Relaxed structures: KGaF4

In KGaF4, every Ga atom was replaced by Al, Sc or In. Each began in the structure of KGaF4, and the atoms and the lattice relaxed within its symmetry.

KGaF4 (I-4m2), relaxed in SCAN (VASP):
{"group": "I-4m2", "cell": {"a": 7.33, "c": 3.428}, "sites": [["F", "8i", 0, 0.2127, 0.2425], ["Ga", "2b", 0, 0, 0.5], ["K", "2d", 0, 0.5, 0.75]]}

KAlF4 (I-4m2), relaxed in r2SCAN (VASP):
{"group": "I-4m2", "cell": {"a": 7.148, "c": 3.554}, "sites": [["Al", "2b", 0, 0, 0.5], ["F", "8i", 0, 0.2044, 0.2601], ["K", "2d", 0, 0.5, 0.75]]}

KAlF4 (I-4m2), relaxed in PBEsol (GPAW):
{"group": "I-4m2", "cell": {"a": 7.208, "c": 3.56}, "sites": [["Al", "2b", 0, 0, 0.5], ["F", "8i", 0, 0.2056, 0.2604], ["K", "2d", 0, 0.5, 0.75]]}

KAlF4 (I-4m2), relaxed in SCAN (VASP):
{"group": "I-4m2", "cell": {"a": 7.123, "c": 3.525}, "sites": [["Al", "2b", 0, 0, 0.5], ["F", "8i", 0, 0.2049, 0.2586], ["K", "2d", 0, 0.5, 0.75]]}

KScF4 (I-4m2), unstable to distortion according to a learned potential, relaxed in r2SCAN (VASP):
{"group": "I-4m2", "cell": {"a": 7.687, "c": 3.272}, "sites": [["F", "8i", 0, 0.216, 0.1961], ["K", "2d", 0, 0.5, 0.75], ["Sc", "2b", 0, 0, 0.5]]}

KScF4 (I-4m2), unstable to distortion according to a learned potential, relaxed in PBEsol (GPAW):
{"group": "I-4m2", "cell": {"a": 7.659, "c": 3.312}, "sites": [["F", "8i", 0, 0.2158, 0.2053], ["K", "2d", 0, 0.5, 0.75], ["Sc", "2b", 0, 0, 0.5]]}

KScF4 (I-4m2), unstable to distortion according to a learned potential, relaxed in SCAN (VASP):
{"group": "I-4m2", "cell": {"a": 7.667, "c": 3.247}, "sites": [["F", "8i", 0, 0.2162, 0.1931], ["K", "2d", 0, 0.5, 0.75], ["Sc", "2b", 0, 0, 0.5]]}

KInF4 (I-4m2), unstable to distortion according to a learned potential, relaxed in r2SCAN (VASP):
{"group": "I-4m2", "cell": {"a": 7.806, "c": 3.26}, "sites": [["F", "8i", 0, 0.2202, 0.1792], ["In", "2b", 0, 0, 0.5], ["K", "2d", 0, 0.5, 0.75]]}

KInF4 (I-4m2), unstable to distortion according to a learned potential, relaxed in PBEsol (GPAW):
{"group": "I-4m2", "cell": {"a": 7.791, "c": 3.287}, "sites": [["F", "8i", 0, 0.221, 0.187], ["In", "2b", 0, 0, 0.5], ["K", "2d", 0, 0.5, 0.75]]}

KInF4 (I-4m2), unstable to distortion according to a learned potential, relaxed in SCAN (VASP):
{"group": "I-4m2", "cell": {"a": 7.779, "c": 3.244}, "sites": [["F", "8i", 0, 0.2206, 0.1784], ["In", "2b", 0, 0, 0.5], ["K", "2d", 0, 0.5, 0.75]]}

KAlF4 (I-4m2), held on the lattice of KGaF4, relaxed in r2SCAN (VASP):
{"group": "I-4m2", "cell": {"a": 7.359, "c": 3.455}, "sites": [["Al", "2b", 0, 0, 0.5], ["F", "8i", 0, 0.2012, 0.2596], ["K", "2d", 0, 0.5, 0.75]]}

KAlF4 (I-4m2), held on the lattice of KGaF4, relaxed in PBEsol (GPAW):
{"group": "I-4m2", "cell": {"a": 7.441, "c": 3.452}, "sites": [["Al", "2b", 0, 0, 0.5], ["F", "8i", 0, 0.2019, 0.2595], ["K", "2d", 0, 0.5, 0.75]]}

KAlF4 (I-4m2), held on the lattice of KGaF4, relaxed in SCAN (VASP):
{"group": "I-4m2", "cell": {"a": 7.33, "c": 3.428}, "sites": [["Al", "2b", 0, 0, 0.5], ["F", "8i", 0, 0.2018, 0.2581], ["K", "2d", 0, 0.5, 0.75]]}
